Relaxed point defects in HgMo2Te4 (P-3m1)

Each is one defect in a periodic cell, named by the atoms that it adds and removes. Nearby atoms may have rearranged, and its site needn't be the most stable one. Unless it was free, the lattice is the bulk crystal's, which may come from another functional.

One Mo vacancy (Hg9Mo17Te36, charge +2), relaxed in r2SCAN+rVV10:
62
Lattice="10.6014 0 0 5.3007 9.1811 0 0 0 17.0822" pbc="T T T"
Hg 3.229 0.123 0.045
Hg 8.747 3.149 0.025
Hg 5.202 3.165 0.027
Hg 3.568 6.05 0.028
Hg 7.255 6.235 0.017
Hg 5.338 9.119 0.012
Hg 7.524 0.252 0.103
Hg 12.196 2.993 0.082
Hg 10.556 5.844 0.055
Te 5.342 1.031 3.002
Te 8.924 7.237 3.023
Te 12.368 7.228 3.002
Te 5.332 7.188 3.14
Te 3.518 4.106 3.186
Te 7.095 4.137 3.151
Te 1.755 1.051 3.372
Te 8.92 1.097 3.392
Te 10.598 4.119 3.379
Mo 3.758 2.012 4.938
Mo 6.885 2.076 4.938
Mo 5.323 5.157 4.949
Mo 8.74 5.371 4.947
Mo 12.442 5.374 4.938
Mo 7.206 8.003 4.949
Mo 14.055 8.024 4.94
Mo 10.65 8.222 4.943
Te 1.763 1.05 6.521
Te 8.932 1.108 6.469
Te 10.599 4.135 6.515
Te 3.516 4.103 6.702
Te 7.096 4.127 6.736
Te 5.323 7.197 6.748
Te 5.34 1.025 6.874
Te 8.922 7.233 6.878
Te 12.363 7.228 6.879
Te 3.511 1.982 10.319
Te 7.052 1.98 10.322
Te 10.576 1.98 10.314
Te 5.281 5.043 10.309
Te 8.821 5.041 10.318
Te 12.346 5.041 10.319
Te 7.048 8.11 10.32
Te 10.587 8.105 10.339
Te 14.116 8.106 10.323
Mo 1.747 0.974 12.117
Mo 5.285 0.967 12.125
Mo 8.817 0.967 12.124
Mo 3.523 4.031 12.115
Mo 7.048 4.031 12.112
Mo 10.588 4.022 12.116
Mo 5.285 7.083 12.113
Mo 8.822 7.091 12.12
Mo 12.353 7.087 12.126
Te 3.509 1.985 13.915
Te 7.043 1.987 13.917
Te 10.578 1.983 13.918
Te 5.284 5.047 13.912
Te 8.814 5.04 13.904
Te 12.347 5.038 13.915
Te 7.043 8.106 13.904
Te 10.58 8.102 13.938
Te 14.115 8.099 13.918

One Mo vacancy (Hg9Mo17Te36, charge +4), relaxed in r2SCAN+rVV10:
62
Lattice="10.6014 0 0 5.3007 9.1811 0 0 0 17.0822" pbc="T T T"
Hg 3.355 0.044 0.048
Hg 7.154 0.047 0.025
Hg 12.315 3.034 0.097
Hg 5.261 3.094 0.145
Hg 8.818 3.057 0.062
Hg 10.575 5.966 0.054
Hg 15.878 9.176 0.074
Hg 3.535 6.06 0.165
Hg 7.109 6.136 0.165
Te 5.343 1.009 3.115
Te 8.923 7.203 3.118
Te 12.373 7.199 3.111
Te 3.542 4.092 3.286
Te 7.098 4.107 3.26
Te 5.333 7.16 3.254
Te 1.753 1.042 3.561
Te 8.922 1.071 3.574
Te 10.612 4.075 3.562
Mo 3.805 2.028 5.069
Mo 6.86 2.057 5.071
Mo 5.33 5.126 5.06
Mo 8.722 5.358 5.065
Mo 12.499 5.361 5.066
Mo 7.219 7.947 5.066
Mo 14.046 7.97 5.071
Mo 10.644 8.191 5.077
Te 1.761 1.036 6.54
Te 8.931 1.076 6.533
Te 10.612 4.083 6.53
Te 3.545 4.092 6.831
Te 7.095 4.107 6.848
Te 5.331 7.156 6.854
Te 5.345 1.002 7
Te 8.92 7.2 6.997
Te 12.368 7.201 7.002
Te 3.497 2.02 10.193
Te 7.063 2.018 10.201
Te 10.578 2.017 10.204
Te 5.28 5.078 10.196
Te 8.826 5.067 10.196
Te 12.34 5.065 10.193
Te 10.585 8.144 10.236
Te 7.042 8.156 10.198
Te 14.123 8.153 10.203
Mo 1.755 1.006 11.987
Mo 5.286 1.025 11.973
Mo 8.818 1.003 11.992
Mo 3.517 4.064 11.976
Mo 7.057 4.066 11.975
Mo 10.59 4.067 11.987
Mo 5.289 7.127 11.975
Mo 8.807 7.118 11.972
Mo 12.37 7.115 11.973
Te 3.516 2.025 13.794
Te 7.044 2.027 13.793
Te 10.583 2.02 13.799
Te 5.283 5.081 13.784
Te 8.813 5.081 13.791
Te 12.355 5.08 13.794
Te 7.048 8.138 13.792
Te 10.582 8.14 13.772
Te 14.12 8.133 13.795

One Mo vacancy (Hg9Mo17Te36, charge -2, atomic moments summing to 1.6 μB), loosely relaxed in r2SCAN+rVV10:
62
Lattice="10.6014 0 0 5.3007 9.1811 0 0 0 17.0822" pbc="T T T"
Hg 7.192 0.036 0.011
Hg 5.018 2.99 0.045
Hg 3.639 6.085 0.024
Hg 7.213 6.122 0.032
Hg 8.779 3.04 0.077
Hg 12.157 2.981 0.126
Hg 10.574 5.966 0.068
Hg 8.669 9.151 0.067
Hg 15.848 9.159 0.067
Te 5.375 0.999 3.039
Te 12.388 7.214 3.062
Te 7.116 4.109 3.212
Te 5.358 7.134 3.199
Te 8.937 7.206 3.153
Te 1.782 1.016 3.319
Te 3.49 4.057 3.298
Te 10.615 4.103 3.309
Te 8.991 1.098 3.483
Mo 3.741 1.883 4.982
Mo 6.891 2.039 4.985
Mo 5.349 5.116 4.988
Mo 8.841 5.258 4.994
Mo 12.331 5.343 4.988
Mo 14.088 7.994 4.984
Mo 7.177 8.065 4.994
Mo 10.713 8.239 4.989
Te 8.989 1.103 6.479
Te 1.782 1.022 6.664
Te 3.489 4.052 6.679
Te 10.615 4.124 6.703
Te 7.11 4.104 6.769
Te 5.348 7.132 6.783
Te 8.935 7.206 6.846
Te 5.362 0.997 6.928
Te 12.384 7.213 6.911
Te 3.51 2.035 10.264
Te 7.057 2.036 10.27
Te 10.58 2.036 10.267
Te 5.278 5.092 10.254
Te 8.812 5.1 10.267
Te 12.351 5.096 10.265
Te 7.048 8.151 10.264
Te 10.584 8.156 10.284
Te 14.122 8.165 10.272
Mo 1.749 1.01 12.066
Mo 5.284 1.024 12.072
Mo 8.82 1.023 12.079
Mo 3.519 4.079 12.07
Mo 7.046 4.08 12.065
Mo 10.584 4.085 12.068
Mo 5.284 7.131 12.065
Mo 8.814 7.14 12.077
Mo 12.357 7.139 12.073
Te 3.505 2.031 13.863
Te 7.045 2.039 13.87
Te 10.586 2.038 13.865
Te 5.282 5.092 13.867
Te 8.808 5.092 13.863
Te 12.348 5.093 13.868
Te 7.038 8.15 13.866
Te 10.584 8.158 13.873
Te 14.12 8.155 13.866

One Mo vacancy (Hg9Mo17Te36, charge -4), relaxed in r2SCAN+rVV10:
62
Lattice="10.6014 0 0 5.3007 9.1811 0 0 0 17.0822" pbc="T T T"
Hg 7.107 0.022 0.03
Hg 7.124 6.128 0.029
Hg 14.094 6.065 0.046
Hg 3.504 0.02 0.075
Hg 8.828 3.034 0.123
Hg 5.271 3.062 0.051
Hg 10.622 6.08 0.089
Hg 15.877 9.154 0.104
Hg 12.283 2.99 0.17
Te 5.356 1.003 3.094
Te 12.384 7.22 3.117
Te 7.091 4.103 3.238
Te 10.562 4.161 3.226
Te 5.323 7.108 3.209
Te 8.88 7.205 3.182
Te 1.735 0.989 3.316
Te 3.457 4.042 3.296
Te 9.021 1.122 3.463
Mo 3.672 1.888 4.999
Mo 6.934 2.036 5.002
Mo 5.301 5.093 5.005
Mo 8.83 5.248 5.003
Mo 12.297 5.295 4.991
Mo 14.112 8.031 5.003
Mo 7.122 8.06 5.014
Mo 10.66 8.219 4.998
Te 9.016 1.113 6.542
Te 1.761 0.967 6.736
Te 3.443 4.036 6.702
Te 10.563 4.128 6.746
Te 7.092 4.102 6.775
Te 5.316 7.101 6.81
Te 8.889 7.193 6.835
Te 5.342 0.996 6.907
Te 12.367 7.201 6.881
Te 3.52 2.036 10.23
Te 7.073 2.037 10.239
Te 5.291 5.093 10.23
Te 8.818 5.103 10.231
Te 12.366 5.089 10.225
Te 7.064 8.143 10.234
Te 14.13 8.159 10.239
Te 10.596 2.039 10.271
Te 10.601 8.16 10.276
Mo 7.066 4.076 12.047
Mo 5.294 7.139 12.046
Mo 1.788 0.993 12.051
Mo 8.813 1.002 12.057
Mo 5.291 1.058 12.05
Mo 3.519 4.07 12.051
Mo 10.595 4.12 12.051
Mo 8.813 7.123 12.058
Mo 12.39 7.104 12.052
Te 10.596 2.038 13.828
Te 5.291 5.093 13.844
Te 10.603 8.162 13.83
Te 3.519 2.036 13.858
Te 7.065 2.038 13.858
Te 8.814 5.094 13.859
Te 12.366 5.087 13.863
Te 7.055 8.141 13.857
Te 14.128 8.15 13.858

One Mo vacancy (Hg9Mo17Te36, charge +1, atomic moments summing to 0.9 μB), relaxed in r2SCAN+rVV10:
62
Lattice="10.6014 0 0 5.3007 9.1811 0 0 0 17.0822" pbc="T T T"
Hg 3.275 0.138 0.017
Hg 7.476 0.196 0.034
Hg 8.722 3.12 0.027
Hg 5.189 3.159 0.018
Hg 10.582 5.843 0.038
Hg 3.578 6.07 0.016
Hg 5.336 9.12 0.016
Hg 12.182 2.984 0.093
Te 5.349 1.019 3.011
Te 8.92 7.225 3.033
Te 12.362 7.237 3.017
Te 3.51 4.1 3.234
Te 7.089 4.134 3.162
Te 5.329 7.182 3.157
Te 1.752 1.043 3.386
Te 8.939 1.108 3.427
Te 10.589 4.104 3.386
Mo 3.756 1.964 4.949
Mo 6.887 2.078 4.953
Mo 5.343 5.162 4.962
Mo 8.736 5.36 4.961
Mo 12.388 5.387 4.951
Mo 7.209 7.991 4.964
Mo 14.06 8.029 4.955
Mo 10.635 8.215 4.956
Te 1.771 1.038 6.549
Te 8.94 1.113 6.472
Te 10.592 4.132 6.548
Te 3.508 4.093 6.682
Te 7.088 4.125 6.756
Te 5.32 7.185 6.764
Te 5.34 1.013 6.89
Te 8.921 7.22 6.894
Te 12.355 7.229 6.891
Te 3.513 1.99 10.311
Te 7.056 1.988 10.315
Te 10.58 1.989 10.304
Te 12.348 5.05 10.311
Te 5.282 5.05 10.299
Te 8.823 5.051 10.312
Te 7.052 8.115 10.313
Te 10.588 8.114 10.33
Te 14.119 8.116 10.317
Mo 1.747 0.98 12.108
Mo 5.286 0.974 12.116
Mo 8.824 0.978 12.115
Mo 3.524 4.038 12.105
Mo 7.05 4.039 12.101
Mo 10.59 4.028 12.108
Mo 5.288 7.088 12.102
Mo 8.826 7.099 12.114
Mo 12.354 7.095 12.116
Te 3.509 1.993 13.902
Te 7.045 1.997 13.902
Te 10.581 1.991 13.909
Te 8.814 5.046 13.894
Te 12.349 5.046 13.904
Te 5.287 5.054 13.901
Te 7.044 8.111 13.894
Te 10.585 8.111 13.927
Te 14.121 8.106 13.901
Hg 7.287 6.247 17.077

One Mo vacancy (Hg9Mo17Te36, charge -1, atomic moments summing to 2.4 μB), relaxed in r2SCAN+rVV10:
62
Lattice="10.6014 0 0 5.3007 9.1811 0 0 0 17.0822" pbc="T T T"
Hg 7.251 0.059 0.037
Hg 3.671 6.095 0.025
Hg 7.243 6.143 0.018
Hg 15.857 9.163 0.046
Hg 4.999 3.002 0.053
Hg 8.779 3.043 0.056
Hg 12.161 2.982 0.111
Hg 10.567 5.937 0.056
Hg 8.622 9.17 0.064
Te 5.369 1 3.062
Te 8.932 7.198 3.149
Te 12.391 7.204 3.073
Te 7.106 4.108 3.184
Te 5.354 7.142 3.178
Te 1.77 1.003 3.308
Te 3.504 4.063 3.289
Te 10.596 4.103 3.297
Te 8.976 1.092 3.463
Mo 3.707 1.895 4.975
Mo 6.919 2.073 4.979
Mo 5.367 5.132 4.982
Mo 8.808 5.251 4.988
Mo 12.332 5.316 4.981
Mo 7.171 8.049 4.988
Mo 14.117 8 4.979
Mo 10.699 8.219 4.983
Te 8.979 1.096 6.49
Te 1.776 1.005 6.665
Te 3.504 4.058 6.677
Te 10.599 4.111 6.685
Te 7.103 4.103 6.781
Te 5.344 7.139 6.792
Te 8.931 7.198 6.836
Te 5.357 1 6.895
Te 12.386 7.202 6.887
Te 3.512 2.035 10.274
Te 7.055 2.034 10.278
Te 10.579 2.035 10.274
Te 5.28 5.091 10.269
Te 8.818 5.099 10.279
Te 12.351 5.094 10.275
Te 7.051 8.154 10.276
Te 10.585 8.157 10.292
Te 14.119 8.163 10.281
Mo 1.748 1.016 12.073
Mo 5.285 1.022 12.081
Mo 8.819 1.023 12.084
Mo 3.519 4.079 12.078
Mo 7.05 4.079 12.073
Mo 10.589 4.08 12.076
Mo 5.287 7.134 12.073
Mo 8.819 7.142 12.084
Mo 12.355 7.137 12.082
Te 3.507 2.031 13.871
Te 7.045 2.039 13.878
Te 10.584 2.035 13.873
Te 5.285 5.093 13.873
Te 8.813 5.091 13.868
Te 12.35 5.093 13.878
Te 7.041 8.153 13.871
Te 10.585 8.157 13.883
Te 14.12 8.154 13.872

One Mo vacancy (Hg9Mo17Te36, charge -3, atomic moments summing to 0.9 μB), loosely relaxed in r2SCAN+rVV10:
62
Lattice="10.6014 0 0 5.3007 9.1811 0 0 0 17.0822" pbc="T T T"
Hg 7.112 0.024 0.028
Hg 5.273 3.065 0.05
Hg 7.129 6.129 0.039
Hg 14.094 6.055 0.049
Hg 3.49 0.018 0.055
Hg 8.826 3.029 0.11
Hg 10.617 6.074 0.078
Hg 15.871 9.151 0.094
Hg 12.27 2.981 0.159
Te 5.35 1.002 3.089
Te 12.376 7.222 3.119
Te 7.096 4.091 3.243
Te 10.56 4.169 3.22
Te 5.317 7.113 3.213
Te 8.882 7.215 3.161
Te 1.74 0.987 3.312
Te 3.457 4.041 3.307
Te 9.03 1.126 3.453
Mo 3.675 1.875 5.002
Mo 6.933 2.008 5.004
Mo 5.311 5.1 5.006
Mo 8.827 5.273 4.998
Mo 12.289 5.3 4.993
Mo 7.128 8.047 5.013
Mo 14.104 8.047 5.004
Mo 10.659 8.231 5.001
Te 9.033 1.127 6.541
Te 1.763 0.965 6.74
Te 3.445 4.038 6.698
Te 7.101 4.09 6.767
Te 10.565 4.139 6.752
Te 5.311 7.108 6.807
Te 5.34 0.995 6.917
Te 8.891 7.197 6.859
Te 12.363 7.204 6.881
Te 3.523 2.034 10.237
Te 7.072 2.034 10.244
Te 5.291 5.089 10.24
Te 8.822 5.098 10.24
Te 12.361 5.093 10.237
Te 7.061 8.146 10.241
Te 14.133 8.162 10.246
Te 10.6 2.038 10.26
Te 10.596 8.155 10.269
Mo 7.064 4.073 12.05
Mo 5.293 7.136 12.048
Mo 1.778 1 12.051
Mo 5.297 1.035 12.051
Mo 8.828 1.013 12.058
Mo 3.524 4.072 12.053
Mo 10.593 4.1 12.051
Mo 8.818 7.129 12.06
Mo 12.379 7.129 12.053
Te 10.601 2.037 13.838
Te 5.292 5.09 13.845
Te 10.598 8.156 13.841
Te 3.523 2.032 13.852
Te 7.063 2.033 13.854
Te 8.818 5.09 13.855
Te 12.36 5.091 13.852
Te 7.052 8.145 13.854
Te 14.131 8.153 13.854

One Te vacancy (Hg9Mo18Te35, charge -2), relaxed in r2SCAN+rVV10:
62
Lattice="10.6014 0 0 5.3007 9.1811 0 0 0 17.0822" pbc="T T T"
Te 1.773 1.031 3.193
Te 5.313 1.029 3.202
Te 8.84 1.031 3.206
Te 3.536 4.089 3.201
Te 7.081 4.097 3.186
Te 10.616 4.086 3.198
Te 5.315 7.147 3.195
Te 8.851 7.153 3.206
Te 12.382 7.152 3.192
Mo 3.533 2.038 4.994
Mo 10.614 2.044 4.997
Mo 7.065 2.073 4.992
Mo 5.318 5.1 4.99
Mo 8.837 5.097 4.992
Mo 12.371 5.122 4.995
Mo 7.072 8.174 4.991
Mo 10.625 8.163 4.998
Mo 14.139 8.152 4.995
Te 1.775 1.026 6.799
Te 5.313 1.032 6.797
Te 8.834 1.03 6.788
Te 3.539 4.089 6.793
Te 7.076 4.096 6.803
Te 10.613 4.089 6.796
Te 5.312 7.145 6.793
Te 8.847 7.15 6.791
Te 12.382 7.15 6.811
Te 10.643 2.017 10.176
Te 3.526 2.007 10.308
Te 7.069 2.023 10.31
Te 5.26 5.09 10.296
Te 8.827 5.102 10.298
Te 7.105 8.105 10.275
Te 10.617 8.148 10.344
Te 12.297 5.064 10.361
Te 14.141 8.238 10.387
Mo 1.709 0.945 11.989
Mo 5.304 1.013 12.123
Mo 8.934 1.264 12.079
Mo 10.442 3.927 12.05
Mo 3.517 4.053 12.108
Mo 7.048 4.08 12.084
Mo 5.359 7.123 12.095
Mo 8.835 7.12 12.133
Mo 12.364 7.14 12.127
Te 12.255 4.979 13.845
Te 14.208 8.301 13.832
Te 3.412 1.996 13.859
Te 7.117 2.078 13.914
Te 8.812 5.001 13.927
Te 5.271 5.088 13.882
Te 7.027 8.207 13.907
Te 10.615 8.153 13.919
Hg 7.092 0.013 17.049
Hg 12.336 3.045 16.999
Hg 3.54 6.125 17.017
Hg 7.091 6.147 17.046
Hg 5.323 9.176 17.026
Hg 3.532 0.03 17.077
Hg 5.306 3.098 17.059
Hg 8.807 3.076 17.051
Hg 10.625 6.126 17.059

One Te vacancy (Hg9Mo18Te35, charge -1, atomic moments summing to 0.9 μB), loosely relaxed in r2SCAN+rVV10:
62
Lattice="10.6014 0 0 5.3007 9.1811 0 0 0 17.0822" pbc="T T T"
Te 1.775 1.033 3.195
Te 5.313 1.032 3.196
Te 8.847 1.033 3.197
Te 3.539 4.092 3.194
Te 7.078 4.093 3.193
Te 10.612 4.089 3.197
Te 5.31 7.154 3.194
Te 8.845 7.153 3.199
Te 12.38 7.153 3.194
Mo 3.539 2.047 4.989
Mo 10.61 2.047 4.995
Mo 7.073 2.052 4.989
Mo 5.306 5.108 4.987
Mo 8.839 5.106 4.99
Mo 12.373 5.112 4.99
Mo 7.071 8.17 4.989
Mo 10.613 8.169 4.991
Mo 14.14 8.167 4.99
Te 1.78 1.03 6.79
Te 5.312 1.033 6.79
Te 8.841 1.031 6.789
Te 3.543 4.093 6.789
Te 7.074 4.094 6.791
Te 10.611 4.094 6.79
Te 5.308 7.151 6.79
Te 8.845 7.153 6.787
Te 12.38 7.153 6.796
Te 10.624 2.023 10.197
Te 3.535 2.021 10.304
Te 7.084 2.01 10.319
Te 5.275 5.095 10.317
Te 8.83 5.102 10.287
Te 12.319 5.082 10.33
Te 7.082 8.128 10.281
Te 10.598 8.15 10.345
Te 14.11 8.198 10.345
Mo 1.712 0.986 12.015
Mo 10.499 3.973 12.034
Mo 5.303 1.013 12.125
Mo 8.946 1.133 12.069
Mo 3.506 4.064 12.11
Mo 7.078 4.07 12.09
Mo 8.822 7.122 12.125
Mo 12.348 7.135 12.128
Mo 5.308 7.16 12.1
Te 3.434 2.013 13.873
Te 7.148 2.048 13.892
Te 8.841 5.006 13.912
Te 12.27 4.995 13.866
Te 5.281 5.089 13.874
Te 10.591 8.15 13.921
Te 7.018 8.213 13.899
Te 14.171 8.249 13.87
Hg 0.02 0 17.043
Hg 12.322 3.039 17.02
Hg 3.538 6.126 17.04
Hg 7.094 6.146 17.049
Hg 3.536 0.027 17.08
Hg 7.098 0.013 17.059
Hg 5.301 3.091 17.071
Hg 8.812 3.068 17.058
Hg 10.628 6.123 17.072

One Te vacancy (Hg9Mo18Te35, charge +1, atomic moments summing to 0.7 μB), relaxed in r2SCAN+rVV10:
62
Lattice="10.6014 0 0 5.3007 9.1811 0 0 0 17.0822" pbc="T T T"
Hg 8.814 3.058 0.009
Hg 5.31 9.178 0.008
Te 1.777 1.029 3.233
Te 5.31 1.032 3.233
Te 8.842 1.03 3.232
Te 3.541 4.09 3.237
Te 7.075 4.091 3.238
Te 10.609 4.092 3.232
Te 5.308 7.149 3.237
Te 8.841 7.15 3.231
Te 12.379 7.151 3.233
Mo 3.536 2.043 5.035
Mo 7.073 2.044 5.035
Mo 10.605 2.045 5.027
Mo 5.303 5.105 5.037
Mo 8.837 5.104 5.033
Mo 12.369 5.105 5.034
Mo 7.07 8.165 5.033
Mo 10.604 8.166 5.026
Mo 14.139 8.167 5.035
Te 1.769 1.029 6.822
Te 5.308 1.024 6.822
Te 8.847 1.031 6.824
Te 3.539 4.088 6.826
Te 7.074 4.088 6.826
Te 10.606 4.083 6.822
Te 5.307 7.149 6.826
Te 8.845 7.151 6.819
Te 12.371 7.152 6.821
Te 3.522 2.014 10.224
Te 7.063 2.005 10.242
Te 8.843 5.115 10.219
Te 12.342 5.106 10.218
Te 7.087 8.161 10.223
Te 14.101 8.172 10.241
Te 10.592 2.034 10.272
Te 5.297 5.099 10.32
Te 10.594 8.157 10.348
Mo 1.766 1.005 11.989
Mo 8.837 1.02 12.009
Mo 3.433 4.026 12.033
Mo 7.164 4.031 12.039
Mo 10.59 4.094 11.984
Mo 5.303 7.251 12.039
Mo 5.286 1.077 12.086
Mo 8.775 7.104 12.082
Mo 12.409 7.099 12.085
Te 5.291 5.094 13.757
Te 10.59 8.153 13.838
Te 3.437 2.032 13.863
Te 7.135 2.028 13.863
Te 8.872 5.021 13.875
Te 12.313 5.018 13.866
Te 7.022 8.229 13.874
Te 14.158 8.223 13.865
Hg 3.558 0.029 17.064
Hg 7.068 0 17.051
Hg 12.308 3.036 17.071
Hg 5.301 3.098 17.08
Hg 3.571 6.113 17.07
Hg 7.061 6.118 17.054
Hg 10.644 6.129 17.067

One interstitial Hg atom (Hg10Mo18Te36, charge +2), relaxed in r2SCAN+rVV10:
64
Lattice="10.6014 0 0 5.3007 9.1811 0 0 0 17.0822" pbc="T T T"
Hg 4.299 6.069 0.046
Hg 11.907 6.605 0.012
Hg 6.765 0.238 0.064
Hg 6.199 3.146 0.091
Hg 15.431 9.107 0.078
Hg 8.062 8.62 0.173
Hg 11.909 3.811 0.279
Te 1.712 1.013 3.282
Te 5.25 1.008 3.284
Te 8.777 1.013 3.284
Te 3.497 4.087 3.282
Te 7.016 4.074 3.31
Te 10.553 4.078 3.308
Te 5.269 7.143 3.293
Te 8.807 7.13 3.283
Te 12.338 7.138 3.318
Mo 3.483 2.037 5.069
Mo 7.016 2.022 5.081
Mo 10.543 2.025 5.075
Mo 5.248 5.1 5.084
Mo 8.784 5.097 5.084
Mo 12.327 5.085 5.083
Mo 7.034 8.15 5.074
Mo 10.552 8.151 5.081
Mo 14.104 8.16 5.085
Te 1.724 1.017 6.867
Te 5.247 1.014 6.875
Te 8.789 1.014 6.886
Te 3.491 4.072 6.879
Te 7.021 4.072 6.877
Te 10.556 4.07 6.875
Te 5.27 7.142 6.883
Te 8.796 7.135 6.881
Te 12.333 7.136 6.874
Te 3.526 2.024 10.304
Te 7.065 2.029 10.295
Te 10.59 2.029 10.293
Te 5.295 5.091 10.29
Te 8.828 5.092 10.303
Te 12.352 5.093 10.297
Te 7.048 8.146 10.297
Te 10.582 8.144 10.294
Te 14.111 8.145 10.304
Mo 1.748 1.005 12.094
Mo 5.31 0.996 12.091
Mo 8.836 1.014 12.097
Mo 3.53 4.086 12.086
Mo 7.065 4.074 12.093
Mo 10.6 4.067 12.099
Mo 5.285 7.128 12.095
Mo 8.822 7.14 12.101
Mo 12.341 7.132 12.103
Te 3.532 2.026 13.836
Te 7.065 2.029 13.873
Te 10.597 2.027 13.893
Te 5.293 5.084 13.877
Te 8.831 5.094 13.892
Te 12.363 5.085 13.883
Te 7.038 8.146 13.882
Te 10.572 8.147 13.904
Te 14.11 8.146 13.885
Hg 3.524 2.152 16.992
Hg 9.143 2.821 17.067
Hg 7.338 5.844 17.063

One interstitial Hg atom (Hg10Mo18Te36, charge -2), relaxed in r2SCAN+rVV10:
64
Lattice="10.6014 0 0 5.3007 9.1811 0 0 0 17.0822" pbc="T T T"
Hg 3.522 0.018 0.02
Hg 7.085 0.027 0.003
Hg 10.601 0.002 0.032
Hg 1.77 3.041 0.01
Hg 5.301 3.059 0.051
Te 10.603 4.17 3.048
Te 8.897 7.106 3.039
Te 12.333 7.118 3.032
Te 7.1 4.104 3.127
Te 5.306 0.97 3.174
Te 3.499 4.109 3.156
Te 1.72 1.002 3.284
Te 8.87 1.015 3.279
Te 5.305 7.179 3.281
Mo 3.563 2.067 4.923
Mo 7.033 2.085 4.923
Mo 5.31 5.046 4.92
Mo 8.924 5.162 4.946
Mo 10.613 7.996 4.95
Mo 10.576 2.425 4.981
Mo 12.26 5.187 4.951
Mo 7.382 7.952 4.973
Mo 13.816 7.98 4.982
Hg 0.009 0.009 5.993
Te 5.303 0.971 6.677
Te 3.498 4.106 6.694
Te 7.104 4.109 6.725
Te 10.596 4.206 6.887
Te 5.303 6.766 6.946
Te 8.922 7.085 6.89
Te 12.295 7.099 6.908
Te 2.09 1.22 6.967
Te 8.52 1.237 6.956
Te 3.551 2.046 10.305
Te 7.044 2.047 10.306
Te 10.599 2.038 10.288
Te 5.298 5.072 10.306
Te 8.823 5.09 10.293
Te 12.376 5.095 10.298
Te 7.064 8.155 10.292
Te 10.602 8.162 10.296
Te 14.144 8.162 10.292
Mo 1.781 1.03 12.089
Mo 5.298 1.017 12.11
Mo 8.823 1.033 12.09
Mo 3.536 4.074 12.11
Mo 7.064 4.077 12.11
Mo 10.6 4.081 12.089
Mo 5.305 7.12 12.092
Mo 8.837 7.135 12.089
Mo 12.373 7.144 12.09
Te 3.532 2.034 13.906
Te 7.062 2.036 13.903
Te 10.599 2.037 13.879
Te 5.297 5.092 13.905
Te 8.835 5.097 13.89
Te 12.361 5.098 13.886
Te 10.599 8.15 13.888
Te 7.065 8.157 13.878
Te 14.139 8.161 13.879
Hg 10.602 6.121 16.978
Hg 8.852 3.042 17.075
Hg 3.566 6.125 17.073
Hg 7.052 6.14 17.071

One interstitial Hg atom (Hg10Mo18Te36, charge -1, atomic moments summing to 1 μB), relaxed in r2SCAN+rVV10:
64
Lattice="10.6014 0 0 5.3007 9.1811 0 0 0 17.0822" pbc="T T T"
Hg 3.515 0.019 0.006
Hg 1.766 3.035 0.002
Hg 5.305 3.06 0.033
Hg 15.897 9.18 0.017
Te 10.614 4.164 3.039
Te 8.911 7.118 3.035
Te 12.327 7.122 3.038
Te 3.502 4.103 3.148
Te 7.115 4.115 3.13
Te 5.3 0.992 3.153
Te 1.713 0.992 3.289
Te 8.86 1.009 3.269
Te 5.297 7.166 3.258
Mo 3.563 2.064 4.922
Mo 7.024 2.082 4.914
Mo 5.306 5.046 4.914
Mo 8.95 5.172 4.942
Mo 10.561 2.418 4.975
Mo 12.272 5.17 4.95
Mo 7.365 7.929 4.968
Mo 13.83 7.977 4.986
Mo 10.61 8.052 4.951
Hg 0.018 0.011 5.994
Te 5.303 0.995 6.692
Te 3.505 4.104 6.697
Te 7.118 4.116 6.708
Te 8.512 1.226 6.944
Te 10.605 4.203 6.883
Te 5.302 6.762 6.944
Te 8.932 7.095 6.885
Te 12.286 7.099 6.9
Te 2.094 1.222 6.981
Te 3.549 2.043 10.317
Te 7.046 2.044 10.313
Te 10.598 2.034 10.295
Te 5.297 5.075 10.313
Te 8.823 5.089 10.303
Te 12.372 5.093 10.305
Te 7.064 8.154 10.298
Te 10.601 8.16 10.306
Te 14.137 8.157 10.302
Mo 1.772 1.023 12.096
Mo 5.302 1.014 12.116
Mo 8.828 1.029 12.097
Mo 3.534 4.079 12.115
Mo 7.063 4.076 12.114
Mo 10.601 4.078 12.095
Mo 5.305 7.126 12.098
Mo 8.836 7.137 12.096
Mo 12.369 7.139 12.098
Te 3.53 2.033 13.907
Te 7.063 2.034 13.908
Te 10.599 2.035 13.888
Te 5.296 5.094 13.908
Te 8.834 5.096 13.894
Te 12.36 5.096 13.895
Te 10.597 8.149 13.897
Te 7.064 8.157 13.887
Te 14.136 8.158 13.886
Hg 10.603 6.121 16.977
Hg 7.087 0.031 17.073
Hg 8.85 3.038 17.071
Hg 3.572 6.125 17.064
Hg 7.047 6.139 17.065
